Crystal record: YTiB4 (P6/mmm)

This crystal was derived from YZrB4 (P6/mmm; itself a constructed crystal) by replacing Zr by Ti.

Method
r2SCAN: meta-GGA DFT (our DFT code), gave the structure
HSE06: hybrid DFT (our DFT code), relaxed for itself

Computing times, on virtual CPUs of a shared AMD EPYC server
Method | k-points | One run
r2SCAN (our DFT code) | 14×14×5 | 22 s on 1 CPU
OFR2 (VASP) | 14×14×5 | not given
HSE06 (our DFT code) | 11×11×4 | 27 s on 2 CPUs
HSE12 (our DFT code) | 11×11×4 | 36 s on 2 CPUs
RPA@r2SCAN (VASP) | n/a | not given
PBEsol+DMFT (w2dynamics) | 22×22×8 | not given
One run is the wall time to compute the 6-atom cell from scratch, at fixed geometry with those k-points, plus any analysis of its bands, orbitals and charges, which differs between methods. The RPA's time for a cell covers about twenty starts of its program, on the primitive cell and several k-meshes, which count as one run. DMFT's k-points and times are for primitive cells, which can have fewer atoms, and one run covers its bands and all the iterations of its loop.

The plasma energy is the unscreened one, from the bands' slopes on the Fermi surface, which was sampled on a fine grid of its own, and not on the k-mesh. It is not the plasmon's energy, which is shifted by transitions between bands. Among metals that have been measured, Drude fits to optical data mostly come within 10% of such values for simple and noble metals. They are up to about 40% lower for transition metals and their compounds, and lower still for strongly correlated ones. The mean over directions is a root mean square. The resistivity is only the part that phonons cause in a perfect, ordered crystal, by the Boltzmann equation with harmonic phonons and no thermal expansion. In tests, half of 74 compounds measured 1.1 to 2 times r2SCAN's value, or 1.2 to 2.1 times PBEsol's, in part from their defects. A quarter measured more, carbides often several times as much, and a few about a third less than was computed. The mean over directions is the inverse of the mean conductivity, and is near a polycrystal's value. HSE06 tends to make a metal's bands too wide and its moments too large, so a GGA is often nearer to measurement.

Structure
{"space_group": "P6/mmm (No. 191)", "abc_angstrom": [3.132, 3.132, 7.18], "angles": [90, 90, 120], "sites": [["B", "4h", 0.3333, 0.6667, 0.2803], ["Y", "1a", 0, 0, 0], ["Ti", "1b", 0, 0, 0.5]]}

Stability
At 0 K, r2SCAN finds no imaginary vibration in a supercell of 300 atoms. The RPA's numerical error is about 5 meV per atom in a crystal with a clear gap and 15 in one without, or at times three times that, so it doesn't resolve smaller differences. In RPA@r2SCAN (VASP), at the r2SCAN geometry, this crystal's formation energy from the elements is −0.824 eV/atom.

Properties
Formation energy (eV/atom): r2SCAN gives −0.855, HSE06 gives −0.864
Volume per atom (Å³): r2SCAN gives 10.17, HSE06 gives 10.03
Resistivity from phonons at 300 K (mean over directions), in μΩ cm: r2SCAN gives 8.21
Drude plasma energy (mean over directions), in eV: r2SCAN gives 5.39

It has no band gap in r2SCAN, and the states at the Fermi level are mainly Ti d, Y d and B p. It has none in HSE06 or HSE12 either. Dynamical mean-field theory (PBEsol+DMFT in w2dynamics; U = 3.7 eV and J = 0.57 eV on Ti d) describes the paramagnet at 600 K. Such results depend on U and J. The paramagnet is a Fermi liquid. It has a mass enhancement of 1.0 and no large unscreened d moment.